Relaxed structures: Fm-3m Li2O(111) on P63/mmc BaNiO3(10-10)

6 cells of Li2O(111) on 2 of BaNiO3(10-10), with [1-21] along [1-210]; the film is strained by +0.4% and −1.6% in the plane and +0.4% along its normal. The learned potential PET-MAD placed the film on the substrate, for up to three pairs of terminations. DFT then relaxed up to 6 Å on each side of the interface, with the rest of the substrate held and the rest of the film rigid, and the same atoms of each slab alone.

The interface (20 Ba, 84 Li, 20 Ni and 102 O atoms), relaxed in r2SCAN+rVV10:
226
Lattice="0 5.6156 0 -9.5271 0 0 0 0 56" pbc="T T F"
O -5.953 0.001 7.371
O -1.189 0.001 7.371
Ba -5.957 2.812 7.38
Ba -1.194 2.812 7.38
O -8.333 1.274 8.101
O -3.569 1.274 8.101
O -8.333 4.341 8.102
O -3.57 4.341 8.102
Ni -9.518 0.002 8.782
Ni -7.149 0.001 8.783
Ni -4.755 0.002 8.782
Ni -2.386 0.001 8.783
O -5.951 1.259 9.514
O -1.187 1.259 9.514
O -5.951 4.358 9.513
O -1.188 4.358 9.513
O -8.332 0.002 10.251
O -3.568 0.002 10.251
Ba -8.339 2.808 10.491
Ba -3.576 2.808 10.491
Ba -5.954 0 12.087
Ba -1.191 0 12.087
O -5.954 2.808 12.266
O -1.191 2.808 12.266
O -8.336 1.559 12.987
O -3.573 1.559 12.987
O -8.336 4.057 12.987
O -3.573 4.057 12.987
Ni -7.145 2.808 13.708
Ni -4.763 2.808 13.708
Ni -2.382 2.808 13.708
Ni 0 2.808 13.708
O -5.954 1.559 14.429
O -1.191 1.559 14.429
O -5.954 4.057 14.429
O -1.191 4.057 14.429
O -8.336 2.808 15.15
O -3.573 2.808 15.15
Ba -8.336 0 15.329
Ba -3.573 0 15.329
Ba -5.954 2.808 16.95
Ba -1.191 2.808 16.95
O -5.954 0 17.129
O -1.191 0 17.129
O -8.336 1.249 17.85
O -3.573 1.249 17.85
O -8.336 4.367 17.85
O -3.573 4.367 17.85
Ni -7.145 0 18.571
Ni -4.763 0 18.571
Ni -2.382 0 18.571
Ni 0 0 18.571
O -5.954 1.249 19.292
O -1.191 1.249 19.292
O -5.954 4.367 19.292
O -1.191 4.367 19.292
O -8.336 0 20.013
O -3.573 0 20.013
Ba -8.336 2.808 20.192
Ba -3.573 2.808 20.192
Ba -5.954 0 21.814
Ba -1.191 0 21.814
O -5.954 2.808 21.993
O -1.191 2.808 21.993
O -8.336 1.559 22.714
O -3.573 1.559 22.714
O -8.336 4.057 22.714
O -3.573 4.057 22.714
Ni -7.145 2.808 23.435
Ni -4.763 2.808 23.435
Ni -2.382 2.808 23.435
Ni 0 2.808 23.435
O -5.954 1.559 24.156
O -1.191 1.559 24.156
O -5.954 4.057 24.156
O -1.191 4.057 24.156
O -8.336 2.808 24.877
O -3.573 2.808 24.877
Ba -8.313 5.604 25.06
Ba -3.546 5.612 25.061
Ba -5.957 2.8 26.674
Ba -1.146 2.789 26.673
O -1.115 5.565 26.834
O -5.899 5.602 26.876
O -3.486 1.245 27.538
O -8.253 1.175 27.558
O -8.239 4.31 27.599
O -3.501 4.386 27.571
Ni -4.688 0.021 28.294
Ni -9.447 5.557 28.268
Ni -7.065 5.584 28.33
Ni -2.303 5.612 28.289
O -5.894 1.249 29.041
O -1.083 1.246 28.973
O -5.832 4.392 29.069
O -1.132 4.386 29.079
O -3.494 0.033 29.704
O -8.305 5.557 29.73
Ba -3.604 2.823 29.773
Ba -8.263 2.671 29.921
Li -0.68 0.309 30.563
Li -5.072 5.055 30.982
Li -7.608 4.752 31.576
Li -6.022 1.642 31.7
Li -1.276 4.237 31.799
Li -2.839 1.379 31.98
O -6.046 3.561 32.073
O -2.75 3.244 32.23
O -9.126 3.609 32.208
O -1.327 0.461 32.267
O -4.511 0.725 32.298
O -7.514 0.775 32.356
Li -0.97 2.314 32.788
Li -3.068 5.08 32.834
Li -7.678 2.582 32.885
Li -4.465 2.688 32.862
Li -9.158 5.5 32.895
Li -5.996 5.35 33.001
Li -1.321 0.565 34.21
Li -4.422 0.712 34.235
Li -2.749 3.353 34.202
Li -9.195 3.546 34.215
Li -7.584 0.71 34.262
Li -6.046 3.471 34.253
O -4.426 2.546 34.869
O -1.22 2.494 34.865
O -7.603 2.568 34.892
O -6.009 5.34 34.912
O -2.863 5.295 34.867
O -9.197 5.359 34.896
Li -9.204 1.601 35.529
Li -4.41 4.394 35.531
Li -6.009 1.604 35.56
Li -2.827 1.576 35.555
Li -7.61 4.42 35.561
Li -1.255 4.389 35.557
Li -7.601 2.538 36.867
Li -4.426 2.538 36.867
Li -1.25 2.538 36.867
Li -9.189 5.346 36.867
Li -6.013 5.346 36.867
Li -2.838 5.346 36.867
O -9.189 1.602 37.528
O -6.013 1.602 37.528
O -2.838 1.602 37.528
O -7.601 4.41 37.528
O -4.426 4.41 37.528
O -1.25 4.41 37.528
Li -7.601 0.666 38.19
Li -4.426 0.666 38.19
Li -1.25 0.666 38.19
Li -9.189 3.474 38.19
Li -6.013 3.474 38.19
Li -2.838 3.474 38.19
Li -9.189 1.602 39.513
Li -6.013 1.602 39.513
Li -2.838 1.602 39.513
Li -7.601 4.41 39.513
Li -4.426 4.41 39.513
Li -1.25 4.41 39.513
O -7.601 0.666 40.174
O -4.426 0.666 40.174
O -1.25 0.666 40.174
O -9.189 3.474 40.174
O -6.013 3.474 40.174
O -2.838 3.474 40.174
Li -7.601 2.538 40.836
Li -4.426 2.538 40.836
Li -1.25 2.538 40.836
Li -9.189 5.346 40.836
Li -6.013 5.346 40.836
Li -2.838 5.346 40.836
Li -7.601 0.666 42.159
Li -4.426 0.666 42.159
Li -1.25 0.666 42.159
Li -9.189 3.474 42.159
Li -6.013 3.474 42.159
Li -2.838 3.474 42.159
O -7.601 2.538 42.821
O -4.426 2.538 42.821
O -1.25 2.538 42.821
O -9.189 5.346 42.821
O -6.013 5.346 42.821
O -2.838 5.346 42.821
Li -9.189 1.602 43.482
Li -6.013 1.602 43.482
Li -2.838 1.602 43.482
Li -7.601 4.41 43.482
Li -4.426 4.41 43.482
Li -1.25 4.41 43.482
Li -7.6 2.543 44.79
Li -4.425 2.543 44.79
Li -1.249 2.543 44.79
Li -9.188 5.351 44.79
Li -6.012 5.351 44.79
Li -2.837 5.351 44.79
O -9.184 1.609 45.438
O -6.008 1.609 45.438
O -2.833 1.609 45.438
O -7.596 4.417 45.438
O -4.421 4.417 45.438
O -1.245 4.417 45.438
Li -7.601 0.673 46.098
Li -4.425 0.673 46.098
Li -1.249 0.673 46.098
Li -9.189 3.481 46.098
Li -6.013 3.481 46.098
Li -2.837 3.481 46.098
Li -9.184 1.619 47.413
Li -6.009 1.619 47.413
Li -2.833 1.619 47.413
Li -7.597 4.426 47.413
Li -4.421 4.426 47.413
Li -1.245 4.426 47.413
O -7.598 0.683 48.074
O -4.422 0.683 48.074
O -1.247 0.683 48.074
O -9.186 3.49 48.074
O -6.01 3.49 48.074
O -2.834 3.49 48.074
Li -7.599 2.56 48.706
Li -4.423 2.56 48.706
Li -1.247 2.56 48.706
Li -9.187 5.367 48.706
Li -6.011 5.367 48.706
Li -2.835 5.367 48.706

The strained slab of Fm-3m Li2O(111) alone (84 Li and 42 O atoms), relaxed in r2SCAN+rVV10:
126
Lattice="0 5.6156 0 -9.5271 0 0 0 0 30.24" pbc="T T F"
Li -9.175 1.539 6.568
Li -6 1.539 6.568
Li -2.824 1.539 6.568
Li -7.588 4.346 6.568
Li -4.412 4.346 6.568
Li -1.236 4.346 6.568
O -7.587 0.609 7.197
O -4.411 0.609 7.197
O -1.236 0.609 7.197
O -9.175 3.417 7.197
O -5.999 3.417 7.197
O -2.823 3.417 7.197
Li -7.587 2.482 7.863
Li -4.412 2.482 7.863
Li -1.236 2.482 7.863
Li -9.175 5.29 7.863
Li -5.999 5.29 7.863
Li -2.824 5.29 7.863
Li -7.587 0.618 9.182
Li -4.412 0.618 9.182
Li -1.236 0.618 9.182
Li -9.175 3.425 9.182
Li -5.999 3.425 9.182
Li -2.824 3.425 9.182
O -7.587 2.491 9.84
O -4.411 2.491 9.84
O -1.236 2.491 9.84
O -9.175 5.299 9.84
O -5.999 5.299 9.84
O -2.823 5.299 9.84
Li -9.175 1.556 10.5
Li -5.999 1.556 10.5
Li -2.824 1.556 10.5
Li -7.587 4.364 10.5
Li -4.412 4.364 10.5
Li -1.236 4.364 10.5
Li -7.587 2.5 11.811
Li -4.411 2.5 11.811
Li -1.236 2.5 11.811
Li -9.175 5.308 11.811
Li -5.999 5.308 11.811
Li -2.823 5.308 11.811
O -9.175 1.564 12.473
O -5.999 1.564 12.473
O -2.823 1.564 12.473
O -7.587 4.372 12.473
O -4.411 4.372 12.473
O -1.236 4.372 12.473
Li -7.587 0.628 13.134
Li -4.411 0.628 13.134
Li -1.236 0.628 13.134
Li -9.175 3.436 13.134
Li -5.999 3.436 13.134
Li -2.823 3.436 13.134
Li -9.175 1.564 14.458
Li -5.999 1.564 14.458
Li -2.823 1.564 14.458
Li -7.587 4.372 14.458
Li -4.411 4.372 14.458
Li -1.236 4.372 14.458
O -7.587 0.628 15.119
O -4.411 0.628 15.119
O -1.236 0.628 15.119
O -9.175 3.436 15.119
O -5.999 3.436 15.119
O -2.823 3.436 15.119
Li -7.587 2.5 15.781
Li -4.411 2.5 15.781
Li -1.236 2.5 15.781
Li -9.175 5.308 15.781
Li -5.999 5.308 15.781
Li -2.823 5.308 15.781
Li -7.587 0.628 17.104
Li -4.411 0.628 17.104
Li -1.236 0.628 17.104
Li -9.175 3.436 17.104
Li -5.999 3.436 17.104
Li -2.823 3.436 17.104
O -7.587 2.5 17.765
O -4.411 2.5 17.765
O -1.236 2.5 17.765
O -9.175 5.308 17.765
O -5.999 5.308 17.765
O -2.823 5.308 17.765
Li -9.175 1.564 18.427
Li -5.999 1.564 18.427
Li -2.823 1.564 18.427
Li -7.587 4.372 18.427
Li -4.411 4.372 18.427
Li -1.236 4.372 18.427
Li -7.586 2.505 19.734
Li -4.41 2.505 19.734
Li -1.235 2.505 19.734
Li -9.174 5.313 19.734
Li -5.998 5.313 19.734
Li -2.822 5.313 19.734
O -9.17 1.571 20.382
O -5.994 1.571 20.382
O -2.819 1.571 20.382
O -7.582 4.378 20.382
O -4.406 4.378 20.382
O -1.231 4.378 20.382
Li -7.587 0.635 21.043
Li -4.411 0.635 21.043
Li -1.235 0.635 21.043
Li -9.174 3.443 21.043
Li -5.999 3.443 21.043
Li -2.823 3.443 21.043
Li -9.17 1.58 22.357
Li -5.995 1.58 22.357
Li -2.819 1.58 22.357
Li -7.583 4.388 22.357
Li -4.407 4.388 22.357
Li -1.231 4.388 22.357
O -7.584 0.644 23.018
O -4.408 0.644 23.018
O -1.232 0.644 23.018
O -9.172 3.452 23.018
O -5.996 3.452 23.018
O -2.82 3.452 23.018
Li -7.585 2.522 23.65
Li -4.409 2.522 23.65
Li -1.233 2.522 23.65
Li -9.172 5.329 23.65
Li -5.997 5.329 23.65
Li -2.821 5.329 23.65
